Relaxed structures: GaAs/Al0.5Ga0.5As0.9375P0.0625 on GaAs(001)

Each layer is strained to the substrate's lattice, and an alloy is one quasirandom cell.

A superlattice of the two layers (Al14As47Ga34P), relaxed in r2SCAN:
96
Lattice="7.9917 0 0 0 7.9917 0 0 0 33.8774" pbc="T T T"
Ga 0.002 0 0.708
Ga 3.995 0.004 0.703
Ga 0.002 3.996 0.71
Ga 3.995 3.992 0.703
As 1.999 0.002 2.119
As 5.993 0 2.117
As 2 3.994 2.119
As 5.993 3.995 2.118
Ga 1.998 1.998 3.531
Ga 5.994 1.998 3.53
Ga 1.999 5.994 3.528
Ga 5.993 5.994 3.529
As 0 1.998 4.942
As 3.996 1.998 4.943
As 0 5.994 4.94
As 3.996 5.994 4.942
Ga 0 0 6.353
Ga 3.996 0 6.354
Ga 0 3.996 6.353
Ga 3.996 3.996 6.354
As 1.998 0 7.765
As 5.994 0 7.765
As 1.998 3.996 7.765
As 5.994 3.996 7.765
Ga 1.998 1.998 9.177
Ga 5.994 1.998 9.177
Ga 1.998 5.994 9.177
Ga 5.994 5.994 9.177
As 0 1.998 10.59
As 3.996 1.998 10.588
As 0 5.994 10.589
As 3.996 5.994 10.59
Ga 0 0 12.002
Ga 3.996 0.001 12.001
Ga 0 3.996 12.001
Ga 3.996 3.996 12.001
As 1.999 0 13.414
As 5.993 0.001 13.415
As 1.997 3.996 13.413
As 5.994 3.996 13.413
Ga 1.997 1.999 14.826
Ga 5.995 2 14.828
Ga 1.999 5.993 14.826
Ga 5.992 5.993 14.825
As 0.001 1.998 16.247
As 3.995 1.994 16.242
As 0 5.995 16.244
As 3.996 5.997 16.244
Al 3.996 0 17.662
Ga 3.994 3.996 17.652
Al 7.99 3.998 17.654
Al -0.001 7.991 17.658
As 1.999 0.006 19.074
As 5.993 0.003 19.075
As 1.998 3.99 19.072
As 5.993 3.992 19.073
Al 2.003 1.999 20.499
Al 5.988 1.999 20.495
Ga 2.001 5.991 20.485
Al 5.992 5.991 20.481
As -0.001 1.996 21.899
As 3.996 1.998 21.922
As 3.998 5.994 21.9
As 7.99 5.995 21.894
Ga 0.001 3.999 23.309
Ga 3.995 4.009 23.33
Al 0 7.989 23.311
Ga 3.994 7.979 23.333
As 1.988 4.006 24.733
As 6.003 4.003 24.734
As 1.987 7.982 24.734
As 6.005 7.984 24.735
Ga 1.997 1.999 26.128
Al 5.998 1.998 26.131
Ga 1.955 5.992 26.167
Ga 6.037 5.992 26.163
As 0 1.998 27.543
As 3.997 1.996 27.539
P 0 5.995 27.538
As 3.996 5.996 27.539
Al 0.001 4.043 28.903
Ga 3.994 3.999 28.945
Al 0.001 7.945 28.906
Al 3.994 7.989 28.952
As 1.985 4.001 30.342
As 6.007 4.003 30.341
As 1.986 7.985 30.342
As 6.005 7.985 30.341
Al 6.004 1.998 31.749
Al 1.989 1.997 31.752
Ga 1.999 5.992 31.766
Al 5.993 5.994 31.759
As 0 1.999 33.17
As 3.997 1.998 33.152
As 3.999 5.994 33.173
As 7.989 5.993 33.173
